Relaxed crystal structures

NOF3 (R3m), relaxed in r2SCAN+D4:
{"group": "R3m", "cell": {"a": 7.42, "c": 4.609}, "sites": [["N", "3a", 0, 0, 0], ["O", "3a", 0, 0, 0.2495], ["F", "9b", 0.0994, -0.0994, -0.1448]]}

NOF3 (P-3m1), relaxed in r2SCAN+D4:
{"group": "P-3m1", "cell": {"a": 5.279, "c": 5.938}, "sites": [["N", "2d", "1/3", "2/3", 0.3142], ["O", "2d", "1/3", "2/3", 0.5087], ["F", "6i", 0.1938, -0.1938, 0.2033]]}

PNF2 (Cmc21), relaxed in r2SCAN+D4:
{"group": "Cmc2_1", "cell": {"a": 8.438, "b": 5.19, "c": 4.919}, "sites": [["P", "4a", 0, -0.1427, 0], ["N", "4a", 0, 0.0974, 0.1878], ["F", "8b", 0.1388, -0.3253, 0.0682]]}

NOF3 (P63mc), relaxed in r2SCAN+D4:
{"group": "P6_3mc", "cell": {"a": 5.959, "c": 4.632}, "sites": [["N", "2b", "1/3", "2/3", 0], ["O", "2b", "1/3", "2/3", 0.2481], ["F", "6c", 0.2094, -0.2094, -0.1443]]}

NSF3 (P63mc), relaxed in r2SCAN+D4:
{"group": "P6_3mc", "cell": {"a": 6.159, "c": 5.03}, "sites": [["S", "2b", "1/3", "2/3", 0], ["N", "2b", "1/3", "2/3", 0.281], ["F", "6c", 0.2096, -0.2096, -0.1634]]}

NOF3 (Cc), relaxed in r2SCAN+D4:
{"group": "Cc", "cell": {"a": 8.455, "b": 4.312, "c": 8.214, "beta": 118.88}, "sites": [["N", "4a", 0.0224, -0.0517, 0.256], ["O", "4a", 0.1463, 0.1044, 0.2972], ["F", "4a", -0.1484, 0.0967, 0.201], ["F", "4a", 0.0287, -0.2663, 0.3936], ["F", "4a", -0.0279, -0.2605, 0.1007]]}

NOF3 (Pnma), relaxed in r2SCAN+D4:
{"group": "Pnma", "cell": {"a": 9.66, "b": 5.344, "c": 5.209}, "sites": [["N", "4c", 0.1011, 0.25, 0.3248], ["O", "4c", 0.0777, 0.25, 0.5421], ["F", "4c", -0.0147, 0.25, 0.1522], ["F", "8d", 0.1796, 0.0432, 0.2246]]}
